Relaxed structures from a DFT study of the reaction Be (adatom) + In (top layer) → Be (top layer) + In (adatom) (incorporation of an adatom) on clean InN(10-10)

They can include metastable forms and reference structures, such as a clean host or a free molecule. Learned potentials proposed many of the starting structures, and made any amorphous part.

A slab (BeH16In48N48), relaxed in r2SCAN+rVV10 with the first 48 atoms held:
113
Lattice="14.1508 0 0 0 11.4112 0 0 0 22.5" pbc="T T F"
H 0 5.147 6
H 3.538 5.147 6
H 7.075 5.147 6
H 10.613 5.147 6
H 0 10.852 6
H 3.538 10.852 6
H 7.075 10.852 6
H 10.613 10.852 6
H 0 2.487 6.701
H 3.538 2.487 6.701
H 7.075 2.487 6.701
H 10.613 2.487 6.701
H 0 8.193 6.701
H 3.538 8.193 6.701
H 7.075 8.193 6.701
H 10.613 8.193 6.701
In 0 0 7.658
In 3.538 0 7.658
In 7.075 0 7.658
In 10.613 0 7.658
N 0 2.165 7.658
N 3.538 2.165 7.658
N 7.075 2.165 7.658
N 10.613 2.165 7.658
In 0 5.706 7.658
In 3.538 5.706 7.658
In 7.075 5.706 7.658
In 10.613 5.706 7.658
N 0 7.87 7.658
N 3.538 7.87 7.658
N 7.075 7.87 7.658
N 10.613 7.87 7.658
In 1.769 2.853 8.68
In 5.307 2.853 8.68
In 8.844 2.853 8.68
In 12.382 2.853 8.68
N 1.769 5.018 8.68
N 5.307 5.018 8.68
N 8.844 5.018 8.68
N 12.382 5.018 8.68
In 1.769 8.558 8.68
In 5.307 8.558 8.68
In 8.844 8.558 8.68
In 12.382 8.558 8.68
N 1.769 10.723 8.68
N 5.307 10.723 8.68
N 8.844 10.723 8.68
N 12.382 10.723 8.68
N 1.777 2.142 10.717
N 5.282 2.133 10.693
N 8.868 2.133 10.693
N 12.374 2.142 10.717
In 5.255 5.678 10.689
In 8.896 5.678 10.689
N 1.776 7.826 10.713
N 5.303 7.847 10.708
N 8.848 7.847 10.708
N 12.375 7.826 10.713
In 1.768 11.365 10.739
In 5.28 11.371 10.725
In 8.871 11.372 10.725
In 12.383 11.365 10.739
In 1.778 5.646 10.769
In 12.373 5.646 10.769
N 7.075 4.942 11.581
In 7.075 8.627 11.649
In 0 2.836 11.716
In 7.075 2.785 11.663
In 3.546 2.852 11.727
In 10.605 2.852 11.726
In 0 8.544 11.709
In 3.537 8.54 11.728
In 10.614 8.54 11.728
N 7.075 10.755 11.734
N 0 4.995 11.806
N 0 10.702 11.771
N 3.534 10.698 11.784
N 10.617 10.698 11.784
N 3.58 5.014 11.867
N 10.571 5.014 11.867
In 7.075 5.81 13.452
N 7.075 2.119 13.728
N 7.076 7.899 13.739
N 0 2.118 13.811
N 3.556 2.155 13.821
N 10.596 2.156 13.821
N 0 7.813 13.801
N 3.58 7.794 13.835
N 10.571 7.794 13.835
In 7.075 11.379 13.84
In 0 5.663 13.924
In 0 11.361 13.89
In 3.528 11.391 13.886
In 10.623 11.391 13.885
In 3.624 5.651 13.995
In 10.526 5.651 13.995
In 1.764 2.993 14.597
In 12.387 2.993 14.596
In 1.779 8.683 14.573
In 12.372 8.684 14.573
In 5.311 8.757 14.591
In 8.84 8.758 14.59
In 5.343 2.854 14.693
In 8.807 2.856 14.689
N 1.774 10.711 14.822
N 12.377 10.711 14.822
N 5.315 10.786 14.836
N 8.836 10.786 14.836
N 1.813 5.024 14.867
N 12.338 5.024 14.867
N 5.611 4.989 14.977
N 8.54 4.989 14.977
Be 7.075 4.922 15.598

A slab (BeH16In48N48), relaxed in r2SCAN+rVV10 with the first 48 atoms held:
113
Lattice="14.1508 0 0 0 11.4112 0 0 0 22.5" pbc="T T F"
H 0 5.147 6
H 3.538 5.147 6
H 7.075 5.147 6
H 10.613 5.147 6
H 0 10.852 6
H 3.538 10.852 6
H 7.075 10.852 6
H 10.613 10.852 6
H 0 2.487 6.701
H 3.538 2.487 6.701
H 7.075 2.487 6.701
H 10.613 2.487 6.701
H 0 8.193 6.701
H 3.538 8.193 6.701
H 7.075 8.193 6.701
H 10.613 8.193 6.701
In 0 0 7.658
In 3.538 0 7.658
In 7.075 0 7.658
In 10.613 0 7.658
N 0 2.165 7.658
N 3.538 2.165 7.658
N 7.075 2.165 7.658
N 10.613 2.165 7.658
In 0 5.706 7.658
In 3.538 5.706 7.658
In 7.075 5.706 7.658
In 10.613 5.706 7.658
N 0 7.87 7.658
N 3.538 7.87 7.658
N 7.075 7.87 7.658
N 10.613 7.87 7.658
In 1.769 2.853 8.68
In 5.307 2.853 8.68
In 8.844 2.853 8.68
In 12.382 2.853 8.68
N 1.769 5.018 8.68
N 5.307 5.018 8.68
N 8.844 5.018 8.68
N 12.382 5.018 8.68
In 1.769 8.558 8.68
In 5.307 8.558 8.68
In 8.844 8.558 8.68
In 12.382 8.558 8.68
N 1.769 10.723 8.68
N 5.307 10.723 8.68
N 8.844 10.723 8.68
N 12.382 10.723 8.68
N 1.789 2.137 10.705
N 5.307 2.135 10.697
N 8.824 2.137 10.705
N 12.382 2.129 10.705
In 1.767 5.649 10.738
In 8.847 5.649 10.738
In 12.382 5.649 10.738
In 5.307 5.654 10.731
N 1.765 7.835 10.705
N 5.307 7.835 10.699
N 8.848 7.835 10.705
N 12.382 7.835 10.704
In 1.771 11.374 10.731
In 5.307 11.378 10.721
In 8.842 11.373 10.731
In 12.382 11.364 10.741
In 0.01 2.834 11.697
In 10.603 2.834 11.697
In 3.567 2.872 11.733
In 7.046 2.872 11.733
In 3.538 8.517 11.696
In 7.075 8.517 11.696
In 10.615 8.557 11.693
In 14.149 8.557 11.693
N -0.001 4.99 11.763
N 3.539 5.028 11.767
N 7.074 5.027 11.767
N 10.614 4.99 11.763
N 0.008 10.711 11.777
N 3.555 10.675 11.762
N 7.058 10.675 11.763
N 10.606 10.711 11.777
In 3.449 0.019 13.787
In 7.164 0.019 13.788
N 3.549 2.146 13.766
N 7.064 2.146 13.766
N 10.615 2.113 13.789
N 14.149 2.113 13.789
N 0 7.817 13.773
N 3.559 7.808 13.804
N 7.055 7.807 13.804
N 10.613 7.817 13.773
In 3.586 5.6 13.906
In 7.027 5.6 13.906
In 0.005 5.659 13.875
In 10.608 5.659 13.875
In 10.615 11.372 13.9
In 14.149 11.372 13.901
In 1.783 3.007 14.533
In 8.83 3.007 14.532
In 12.382 3.007 14.544
In 1.768 8.679 14.543
In 8.845 8.679 14.543
In 12.382 8.693 14.545
In 5.307 8.668 14.562
N 5.307 4.884 14.831
N 1.772 5.031 14.819
N 8.841 5.031 14.82
N 12.382 5.028 14.819
N 1.784 10.703 14.835
N 8.829 10.702 14.835
N 12.382 10.711 14.837
N 5.307 10.736 14.891
In 5.307 2.813 15.052
Be 5.307 0.503 15.848

A slab (BeH16In48N48), relaxed in r2SCAN+rVV10 with the first 48 atoms held:
113
Lattice="14.1508 0 0 0 11.4112 0 0 0 22.5" pbc="T T F"
H 0 5.147 6
H 3.538 5.147 6
H 7.075 5.147 6
H 10.613 5.147 6
H 0 10.852 6
H 3.538 10.852 6
H 7.075 10.852 6
H 10.613 10.852 6
H 0 2.487 6.701
H 3.538 2.487 6.701
H 7.075 2.487 6.701
H 10.613 2.487 6.701
H 0 8.193 6.701
H 3.538 8.193 6.701
H 7.075 8.193 6.701
H 10.613 8.193 6.701
In 0 0 7.658
In 3.538 0 7.658
In 7.075 0 7.658
In 10.613 0 7.658
N 0 2.165 7.658
N 3.538 2.165 7.658
N 7.075 2.165 7.658
N 10.613 2.165 7.658
In 0 5.706 7.658
In 3.538 5.706 7.658
In 7.075 5.706 7.658
In 10.613 5.706 7.658
N 0 7.87 7.658
N 3.538 7.87 7.658
N 7.075 7.87 7.658
N 10.613 7.87 7.658
In 1.769 2.853 8.68
In 5.307 2.853 8.68
In 8.844 2.853 8.68
In 12.382 2.853 8.68
N 1.769 5.018 8.68
N 5.307 5.018 8.68
N 8.844 5.018 8.68
N 12.382 5.018 8.68
In 1.769 8.558 8.68
In 5.307 8.558 8.68
In 8.844 8.558 8.68
In 12.382 8.558 8.68
N 1.769 10.723 8.68
N 5.307 10.723 8.68
N 8.844 10.723 8.68
N 12.382 10.723 8.68
N 1.769 2.127 10.705
N 5.321 2.149 10.715
N 8.844 2.133 10.692
N 12.367 2.149 10.715
In 5.321 5.644 10.744
In 12.368 5.644 10.744
In 1.769 5.656 10.743
In 8.844 5.659 10.732
N 1.769 7.833 10.703
N 5.301 7.819 10.684
N 8.844 7.831 10.697
N 12.388 7.819 10.684
In 1.769 11.353 10.739
In 5.299 11.378 10.732
In 8.844 11.37 10.725
In 12.389 11.378 10.732
In 7.108 2.809 11.743
In 10.581 2.809 11.743
In 3.539 2.851 11.695
In 14.149 2.851 11.695
In 3.544 8.533 11.695
In 14.145 8.533 11.695
In 7.066 8.583 11.659
In 10.622 8.583 11.659
N 7.072 10.726 11.739
N 10.616 10.726 11.739
N 3.545 5.004 11.779
N 7.105 4.974 11.809
N 10.583 4.974 11.809
N 14.144 5.004 11.779
N 3.541 10.692 11.764
N 14.148 10.692 11.764
N 6.962 7.886 13.685
N 10.727 7.886 13.685
N 7.141 2.038 13.8
N 10.548 2.038 13.799
N 3.54 2.123 13.776
N 14.149 2.123 13.776
In 7.006 5.762 13.84
In 10.683 5.762 13.84
N 0.009 7.8 13.785
N 3.529 7.8 13.785
In 3.553 5.644 13.906
In 14.136 5.644 13.906
In 7.117 11.258 13.881
In 10.572 11.259 13.881
In 0.005 11.382 13.872
In 3.533 11.382 13.872
In 5.356 2.927 14.526
In 12.332 2.927 14.526
In 1.769 8.699 14.539
In 5.262 8.756 14.543
In 12.427 8.756 14.542
In 1.769 2.995 14.551
In 8.844 8.382 14.641
N 1.769 5.014 14.84
N 5.341 4.952 14.829
N 12.348 4.952 14.829
N 8.844 10.477 14.797
N 1.769 10.721 14.814
N 5.3 10.774 14.844
N 12.389 10.773 14.844
In 8.844 2.686 14.905
N 8.844 6.091 15.058
Be 8.845 4.846 15.867

A slab (BeH16In48N48), relaxed in r2SCAN+rVV10 with the first 48 atoms held:
113
Lattice="14.1508 0 0 0 11.4112 0 0 0 22.5" pbc="T T F"
H 0 5.147 6
H 3.538 5.147 6
H 7.075 5.147 6
H 10.613 5.147 6
H 0 10.852 6
H 3.538 10.852 6
H 7.075 10.852 6
H 10.613 10.852 6
H 0 2.487 6.701
H 3.538 2.487 6.701
H 7.075 2.487 6.701
H 10.613 2.487 6.701
H 0 8.193 6.701
H 3.538 8.193 6.701
H 7.075 8.193 6.701
H 10.613 8.193 6.701
In 0 0 7.658
In 3.538 0 7.658
In 7.075 0 7.658
In 10.613 0 7.658
N 0 2.165 7.658
N 3.538 2.165 7.658
N 7.075 2.165 7.658
N 10.613 2.165 7.658
In 0 5.706 7.658
In 3.538 5.706 7.658
In 7.075 5.706 7.658
In 10.613 5.706 7.658
N 0 7.87 7.658
N 3.538 7.87 7.658
N 7.075 7.87 7.658
N 10.613 7.87 7.658
In 1.769 2.853 8.68
In 5.307 2.853 8.68
In 8.844 2.853 8.68
In 12.382 2.853 8.68
N 1.769 5.018 8.68
N 5.307 5.018 8.68
N 8.844 5.018 8.68
N 12.382 5.018 8.68
In 1.769 8.558 8.68
In 5.307 8.558 8.68
In 8.844 8.558 8.68
In 12.382 8.558 8.68
N 1.769 10.723 8.68
N 5.307 10.723 8.68
N 8.844 10.723 8.68
N 12.382 10.723 8.68
N 5.307 2.144 10.701
N 12.382 2.13 10.708
N 1.797 2.156 10.715
N 8.817 2.156 10.715
In 1.778 5.637 10.748
In 8.835 5.637 10.748
In 5.307 5.65 10.733
In 12.382 5.653 10.74
N 1.763 7.818 10.699
N 5.307 7.821 10.691
N 8.85 7.818 10.699
N 12.382 7.837 10.704
In 1.752 11.389 10.714
In 5.307 11.382 10.717
In 8.861 11.389 10.714
In 12.382 11.362 10.74
In 0.009 2.838 11.705
In 10.604 2.838 11.705
In 3.538 8.525 11.677
In 7.075 8.525 11.677
In 0.003 8.553 11.692
In 10.61 8.553 11.692
N 3.53 10.669 11.681
N 7.083 10.669 11.681
In 3.58 2.858 11.765
In 7.033 2.858 11.765
N 0.001 4.992 11.767
N 3.559 5.025 11.819
N 7.055 5.025 11.819
N 10.612 4.992 11.767
N 0.005 10.711 11.776
N 10.608 10.711 11.776
In 3.399 11.334 13.729
In 7.214 11.334 13.729
N 0.016 2.132 13.8
N 3.541 2.058 13.77
N 7.072 2.058 13.77
N 10.598 2.132 13.8
N 10.62 7.803 13.77
N 14.144 7.804 13.77
N 3.572 7.918 13.796
N 7.041 7.918 13.796
In 0.006 5.648 13.883
In 10.607 5.648 13.883
In 3.572 5.725 13.913
In 7.041 5.725 13.913
In 10.623 11.388 13.898
In 14.141 11.387 13.898
In 1.829 3.005 14.537
In 8.784 3.005 14.537
In 12.382 8.698 14.537
In 12.382 3.001 14.551
In 1.744 8.685 14.552
In 8.869 8.686 14.551
In 5.307 8.866 14.595
N 5.307 10.986 14.715
N 1.796 5.032 14.814
N 8.817 5.032 14.814
N 12.382 5.023 14.83
N 12.382 10.716 14.835
N 1.747 10.704 14.852
N 8.866 10.704 14.852
N 5.307 5.402 15.045
In 5.306 1.936 15.121
Be 5.306 4.182 15.875

A slab (BeH16In48N48), relaxed in r2SCAN+rVV10 with the first 48 atoms held:
113
Lattice="14.1508 0 0 0 11.4112 0 0 0 22.5" pbc="T T F"
H 0 5.147 6
H 3.538 5.147 6
H 7.075 5.147 6
H 10.613 5.147 6
H 0 10.852 6
H 3.538 10.852 6
H 7.075 10.852 6
H 10.613 10.852 6
H 0 2.487 6.701
H 3.538 2.487 6.701
H 7.075 2.487 6.701
H 10.613 2.487 6.701
H 0 8.193 6.701
H 3.538 8.193 6.701
H 7.075 8.193 6.701
H 10.613 8.193 6.701
In 0 0 7.658
In 3.538 0 7.658
In 7.075 0 7.658
In 10.613 0 7.658
N 0 2.165 7.658
N 3.538 2.165 7.658
N 7.075 2.165 7.658
N 10.613 2.165 7.658
In 0 5.706 7.658
In 3.538 5.706 7.658
In 7.075 5.706 7.658
In 10.613 5.706 7.658
N 0 7.87 7.658
N 3.538 7.87 7.658
N 7.075 7.87 7.658
N 10.613 7.87 7.658
In 1.769 2.853 8.68
In 5.307 2.853 8.68
In 8.844 2.853 8.68
In 12.382 2.853 8.68
N 1.769 5.018 8.68
N 5.307 5.018 8.68
N 8.844 5.018 8.68
N 12.382 5.018 8.68
In 1.769 8.558 8.68
In 5.307 8.558 8.68
In 8.844 8.558 8.68
In 12.382 8.558 8.68
N 1.769 10.723 8.68
N 5.307 10.723 8.68
N 8.844 10.723 8.68
N 12.382 10.723 8.68
N 1.783 2.149 10.715
N 5.307 2.133 10.692
N 8.829 2.149 10.715
N 12.382 2.127 10.705
In 1.783 5.644 10.745
In 8.83 5.643 10.744
In 5.307 5.659 10.732
In 12.383 5.656 10.744
N 1.763 7.819 10.684
N 5.306 7.831 10.697
N 8.849 7.819 10.684
N 12.382 7.833 10.703
In 1.762 11.378 10.732
In 5.307 11.37 10.726
In 8.852 11.378 10.732
In 12.382 11.353 10.739
In 3.57 2.809 11.742
In 7.043 2.809 11.743
In 0.001 2.851 11.694
In 10.611 2.851 11.695
In 0.006 8.534 11.696
In 10.607 8.532 11.695
In 3.528 8.583 11.659
In 7.084 8.582 11.659
N 3.535 10.726 11.739
N 7.078 10.725 11.739
N 0.007 5.003 11.779
N 3.567 4.975 11.809
N 7.046 4.975 11.809
N 10.606 5.004 11.779
N 0.003 10.692 11.765
N 10.61 10.692 11.765
N 3.425 7.887 13.686
N 7.188 7.886 13.686
N 3.602 2.038 13.799
N 7.01 2.038 13.799
N 0.002 2.124 13.776
N 10.611 2.123 13.776
In 3.469 5.763 13.841
In 7.145 5.762 13.841
N 10.623 7.801 13.785
N 14.141 7.801 13.785
In 0.015 5.644 13.908
In 10.598 5.644 13.906
In 3.579 11.259 13.881
In 7.035 11.259 13.882
In 10.618 11.381 13.872
In 14.146 11.383 13.873
In 1.819 2.927 14.526
In 8.794 2.927 14.526
In 12.382 8.701 14.539
In 1.724 8.756 14.543
In 8.889 8.755 14.542
In 12.381 2.995 14.552
In 5.306 8.384 14.642
N 1.803 4.953 14.828
N 8.81 4.953 14.829
N 12.382 5.014 14.84
N 5.307 10.479 14.798
N 12.382 10.722 14.816
N 1.762 10.774 14.845
N 8.851 10.773 14.845
In 5.306 2.686 14.905
N 5.306 6.089 15.058
Be 5.306 4.845 15.87

A slab (BeH16In48N48), relaxed in r2SCAN+rVV10 with the first 48 atoms held:
113
Lattice="14.1508 0 0 0 11.4112 0 0 0 22.5" pbc="T T F"
H 0 5.147 6
H 3.538 5.147 6
H 7.075 5.147 6
H 10.613 5.147 6
H 0 10.852 6
H 3.538 10.852 6
H 7.075 10.852 6
H 10.613 10.852 6
H 0 2.487 6.701
H 3.538 2.487 6.701
H 7.075 2.487 6.701
H 10.613 2.487 6.701
H 0 8.193 6.701
H 3.538 8.193 6.701
H 7.075 8.193 6.701
H 10.613 8.193 6.701
In 0 0 7.658
In 3.538 0 7.658
In 7.075 0 7.658
In 10.613 0 7.658
N 0 2.165 7.658
N 3.538 2.165 7.658
N 7.075 2.165 7.658
N 10.613 2.165 7.658
In 0 5.706 7.658
In 3.538 5.706 7.658
In 7.075 5.706 7.658
In 10.613 5.706 7.658
N 0 7.87 7.658
N 3.538 7.87 7.658
N 7.075 7.87 7.658
N 10.613 7.87 7.658
In 1.769 2.853 8.68
In 5.307 2.853 8.68
In 8.844 2.853 8.68
In 12.382 2.853 8.68
N 1.769 5.018 8.68
N 5.307 5.018 8.68
N 8.844 5.018 8.68
N 12.382 5.018 8.68
In 1.769 8.558 8.68
In 5.307 8.558 8.68
In 8.844 8.558 8.68
In 12.382 8.558 8.68
N 1.769 10.723 8.68
N 5.307 10.723 8.68
N 8.844 10.723 8.68
N 12.382 10.723 8.68
N 1.783 2.131 10.712
N 5.306 2.111 10.669
N 8.83 2.132 10.711
N 12.382 2.139 10.718
In 1.761 5.658 10.731
In 5.306 5.671 10.712
In 8.853 5.658 10.731
N 1.772 7.839 10.706
N 5.307 7.846 10.704
N 8.841 7.839 10.707
N 12.382 7.831 10.708
In 1.777 11.359 10.744
In 5.307 11.352 10.734
In 8.837 11.36 10.743
In 12.382 11.364 10.738
In 12.382 5.649 10.751
In 0.014 2.85 11.708
In 3.574 2.829 11.7
In 7.038 2.829 11.699
In 10.599 2.85 11.708
N 3.544 4.989 11.719
N 7.069 4.989 11.716
In 0 8.546 11.704
In 10.613 8.546 11.705
In 3.539 8.558 11.702
In 7.074 8.558 11.703
N 0.008 5.004 11.785
N 10.606 5.005 11.786
N 0.001 10.702 11.764
N 3.545 10.711 11.79
N 7.069 10.712 11.79
N 10.612 10.702 11.763
N 0.056 2.135 13.801
N 10.557 2.134 13.801
N 3.802 2.22 13.801
N 6.811 2.221 13.8
In 3.56 5.587 13.806
In 7.056 5.588 13.8
N 0.022 7.818 13.8
N 3.56 7.754 13.782
N 7.053 7.755 13.782
N 10.59 7.819 13.801
In 3.605 0.058 13.897
In 7.01 0.059 13.898
In 0.03 5.649 13.918
In 10.582 5.65 13.918
In 0.012 11.384 13.875
In 10.6 11.384 13.874
Be 5.307 2.965 14.168
In 1.915 2.954 14.512
In 8.7 2.955 14.512
In 12.382 2.985 14.533
In 1.809 8.732 14.511
In 5.306 8.715 14.508
In 8.803 8.732 14.514
In 12.383 8.706 14.529
N 5.309 4.586 14.612
N 1.822 4.981 14.831
N 8.79 4.982 14.832
N 12.381 5.009 14.812
N 12.382 10.733 14.799
N 1.812 10.758 14.774
N 8.801 10.759 14.776
N 5.308 10.699 14.861
In 5.335 4.913 16.73

A slab (BeH16In48N48), relaxed in r2SCAN+rVV10 with the first 48 atoms held:
113
Lattice="14.1508 0 0 0 11.4112 0 0 0 22.5" pbc="T T F"
H 0 5.147 6
H 3.538 5.147 6
H 7.075 5.147 6
H 10.613 5.147 6
H 0 10.852 6
H 3.538 10.852 6
H 7.075 10.852 6
H 10.613 10.852 6
H 0 2.487 6.701
H 3.538 2.487 6.701
H 7.075 2.487 6.701
H 10.613 2.487 6.701
H 0 8.193 6.701
H 3.538 8.193 6.701
H 7.075 8.193 6.701
H 10.613 8.193 6.701
In 0 0 7.658
In 3.538 0 7.658
In 7.075 0 7.658
In 10.613 0 7.658
N 0 2.165 7.658
N 3.538 2.165 7.658
N 7.075 2.165 7.658
N 10.613 2.165 7.658
In 0 5.706 7.658
In 3.538 5.706 7.658
In 7.075 5.706 7.658
In 10.613 5.706 7.658
N 0 7.87 7.658
N 3.538 7.87 7.658
N 7.075 7.87 7.658
N 10.613 7.87 7.658
In 1.769 2.853 8.68
In 5.307 2.853 8.68
In 8.844 2.853 8.68
In 12.382 2.853 8.68
N 1.769 5.018 8.68
N 5.307 5.018 8.68
N 8.844 5.018 8.68
N 12.382 5.018 8.68
In 1.769 8.558 8.68
In 5.307 8.558 8.68
In 8.844 8.558 8.68
In 12.382 8.558 8.68
N 1.769 10.723 8.68
N 5.307 10.723 8.68
N 8.844 10.723 8.68
N 12.382 10.723 8.68
N 1.793 2.127 10.717
N 5.306 2.121 10.68
N 8.823 2.14 10.718
N 12.379 2.135 10.721
In 5.29 5.65 10.728
In 12.385 5.648 10.742
In 1.761 5.655 10.733
In 8.865 5.655 10.726
N 1.766 7.844 10.707
N 5.289 7.832 10.695
N 8.863 7.839 10.699
N 12.383 7.838 10.708
In 5.277 11.368 10.712
In 8.858 11.378 10.716
In 1.79 11.359 10.761
In 12.378 11.365 10.755
In 0.021 2.841 11.715
In 3.576 2.849 11.734
In 10.597 2.843 11.721
In 7.032 2.895 11.698
N 3.519 5.003 11.729
N 7.089 5.036 11.709
In 3.534 8.541 11.705
In 7.071 8.494 11.664
In 0.001 8.553 11.704
In 10.62 8.56 11.697
N 7.069 10.654 11.682
N 10.618 4.998 11.772
N 14.149 4.997 11.768
N 0.003 10.709 11.783
N 3.569 10.702 11.843
N 10.589 10.718 11.818
In 7.018 0.075 13.638
N 0.059 2.134 13.816
N 10.536 2.131 13.827
N 3.796 2.183 13.822
N 6.832 2.196 13.78
N 0.012 7.819 13.794
N 3.56 7.767 13.792
N 7.053 7.765 13.76
N 10.598 7.836 13.794
In 0.026 5.642 13.891
In 3.609 5.567 13.88
In 6.997 5.573 13.863
In 10.592 5.651 13.89
In 0.02 11.389 13.9
In 10.56 11.392 13.943
In 3.626 0.052 13.962
Be 5.303 2.996 14.191
In 1.93 2.972 14.535
In 8.678 2.999 14.525
In 12.38 2.985 14.538
N 5.311 4.56 14.483
In 1.798 8.706 14.527
In 5.306 8.685 14.489
In 8.803 8.687 14.485
In 12.39 8.711 14.539
N 1.799 4.996 14.8
N 8.809 5.019 14.795
N 12.38 5.011 14.794
N 1.826 10.733 14.803
N 12.365 10.736 14.818
N 5.451 10.7 14.933
N 8.671 10.741 14.868
In 7.031 11.043 16.648

A slab (BeH16In48N48), relaxed in r2SCAN+rVV10 with the first 48 atoms held:
113
Lattice="14.1508 0 0 0 11.4112 0 0 0 22.5" pbc="T T F"
H 0 5.147 6
H 3.538 5.147 6
H 7.075 5.147 6
H 10.613 5.147 6
H 0 10.852 6
H 3.538 10.852 6
H 7.075 10.852 6
H 10.613 10.852 6
H 0 2.487 6.701
H 3.538 2.487 6.701
H 7.075 2.487 6.701
H 10.613 2.487 6.701
H 0 8.193 6.701
H 3.538 8.193 6.701
H 7.075 8.193 6.701
H 10.613 8.193 6.701
In 0 0 7.658
In 3.538 0 7.658
In 7.075 0 7.658
In 10.613 0 7.658
N 0 2.165 7.658
N 3.538 2.165 7.658
N 7.075 2.165 7.658
N 10.613 2.165 7.658
In 0 5.706 7.658
In 3.538 5.706 7.658
In 7.075 5.706 7.658
In 10.613 5.706 7.658
N 0 7.87 7.658
N 3.538 7.87 7.658
N 7.075 7.87 7.658
N 10.613 7.87 7.658
In 1.769 2.853 8.68
In 5.307 2.853 8.68
In 8.844 2.853 8.68
In 12.382 2.853 8.68
N 1.769 5.018 8.68
N 5.307 5.018 8.68
N 8.844 5.018 8.68
N 12.382 5.018 8.68
In 1.769 8.558 8.68
In 5.307 8.558 8.68
In 8.844 8.558 8.68
In 12.382 8.558 8.68
N 1.769 10.723 8.68
N 5.307 10.723 8.68
N 8.844 10.723 8.68
N 12.382 10.723 8.68
N 1.795 2.134 10.719
N 5.307 2.124 10.685
N 8.818 2.134 10.72
N 12.382 2.138 10.719
In 5.306 5.65 10.73
In 12.382 5.649 10.742
In 1.756 5.655 10.731
In 8.858 5.655 10.731
N 1.761 7.841 10.704
N 5.306 7.834 10.698
N 8.853 7.841 10.704
N 12.382 7.837 10.706
In 1.772 11.367 10.736
In 5.306 11.37 10.717
In 8.842 11.368 10.735
In 12.382 11.368 10.744
In 0.018 2.845 11.714
In 10.595 2.845 11.714
In 3.579 2.872 11.723
In 7.034 2.873 11.723
N 3.522 5.02 11.727
N 7.091 5.022 11.727
In 3.537 8.519 11.692
In 7.077 8.517 11.691
In 10.617 8.555 11.701
In 14.147 8.555 11.701
N 10.616 4.999 11.77
N 14.148 4.999 11.77
N 0.006 10.711 11.779
N 3.556 10.68 11.764
N 7.059 10.678 11.759
N 10.606 10.711 11.779
In 3.542 0.05 13.796
In 7.073 0.048 13.787
N 0.063 2.137 13.812
N 10.55 2.137 13.812
N 3.791 2.183 13.819
N 6.822 2.181 13.819
N 0.012 7.82 13.79
N 3.557 7.777 13.793
N 7.057 7.777 13.793
N 10.601 7.821 13.791
In 0.023 5.646 13.892
In 3.608 5.575 13.879
In 7.005 5.575 13.88
In 10.59 5.646 13.892
In 0.015 11.392 13.896
In 10.597 11.392 13.897
Be 5.305 3.004 14.182
In 1.924 2.981 14.533
In 8.689 2.98 14.533
In 12.382 2.989 14.536
N 5.307 4.564 14.484
In 1.79 8.713 14.519
In 5.307 8.679 14.503
In 8.823 8.713 14.519
In 12.382 8.706 14.534
N 1.8 5.003 14.803
N 8.814 5.003 14.803
N 12.382 5.013 14.801
N 1.827 10.744 14.802
N 8.784 10.745 14.802
N 12.382 10.731 14.813
N 5.309 10.719 14.868
In 5.347 0.521 16.671

A slab (BeH16In48N48), relaxed in r2SCAN+rVV10 with the first 48 atoms held:
113
Lattice="14.1508 0 0 0 11.4112 0 0 0 22.5" pbc="T T F"
H 0 5.147 6
H 3.538 5.147 6
H 7.075 5.147 6
H 10.613 5.147 6
H 0 10.852 6
H 3.538 10.852 6
H 7.075 10.852 6
H 10.613 10.852 6
H 0 2.487 6.701
H 3.538 2.487 6.701
H 7.075 2.487 6.701
H 10.613 2.487 6.701
H 0 8.193 6.701
H 3.538 8.193 6.701
H 7.075 8.193 6.701
H 10.613 8.193 6.701
In 0 0 7.658
In 3.538 0 7.658
In 7.075 0 7.658
In 10.613 0 7.658
N 0 2.165 7.658
N 3.538 2.165 7.658
N 7.075 2.165 7.658
N 10.613 2.165 7.658
In 0 5.706 7.658
In 3.538 5.706 7.658
In 7.075 5.706 7.658
In 10.613 5.706 7.658
N 0 7.87 7.658
N 3.538 7.87 7.658
N 7.075 7.87 7.658
N 10.613 7.87 7.658
In 1.769 2.853 8.68
In 5.307 2.853 8.68
In 8.844 2.853 8.68
In 12.382 2.853 8.68
N 1.769 5.018 8.68
N 5.307 5.018 8.68
N 8.844 5.018 8.68
N 12.382 5.018 8.68
In 1.769 8.558 8.68
In 5.307 8.558 8.68
In 8.844 8.558 8.68
In 12.382 8.558 8.68
N 1.769 10.723 8.68
N 5.307 10.723 8.68
N 8.844 10.723 8.68
N 12.382 10.723 8.68
N 1.792 2.135 10.717
N 5.306 2.115 10.677
N 8.806 2.129 10.707
N 12.4 2.137 10.712
In 8.817 5.674 10.703
In 12.413 5.668 10.713
N 1.764 7.836 10.707
N 5.309 7.83 10.705
N 8.844 7.85 10.708
N 12.383 7.844 10.71
In 1.789 11.36 10.746
In 5.303 11.351 10.741
In 8.811 11.36 10.738
In 12.399 11.367 10.731
In 5.311 5.646 10.752
In 1.761 5.652 10.751
In 3.582 2.847 11.731
In 10.594 2.808 11.66
In 0.03 2.855 11.707
In 7.024 2.857 11.72
N 3.524 5.001 11.741
N 10.614 4.965 11.654
In 0.006 8.549 11.713
In 3.541 8.535 11.712
In 7.066 8.535 11.719
In 10.612 8.592 11.675
N 10.611 10.735 11.745
N 7.111 5.014 11.781
N 14.127 5.012 11.825
N 0.006 10.705 11.768
N 3.546 10.695 11.793
N 7.064 10.693 11.797
In 10.583 5.689 13.637
N 0.055 2.155 13.809
N 3.798 2.196 13.815
N 6.834 2.206 13.811
N 10.554 2.151 13.773
N 3.548 7.744 13.79
N 7.08 7.741 13.808
N 10.597 7.838 13.768
N 14.147 7.814 13.815
In 3.606 0.043 13.908
In 7.001 0.046 13.904
In 3.606 5.565 13.898
In 7.032 5.572 13.944
In 0.024 11.395 13.875
In 10.595 11.396 13.854
In 14.139 5.652 13.96
Be 5.31 3.005 14.219
In 8.692 2.941 14.491
In 1.943 2.966 14.54
In 12.379 2.967 14.493
N 5.323 4.573 14.525
In 1.808 8.713 14.523
In 5.305 8.679 14.521
In 8.805 8.748 14.514
In 12.378 8.741 14.525
N 1.774 4.986 14.823
N 1.805 10.741 14.775
N 8.813 10.77 14.774
N 12.376 10.764 14.788
N 8.962 4.986 14.891
N 12.232 5.016 14.889
N 5.309 10.669 14.86
In 10.551 5.279 16.63
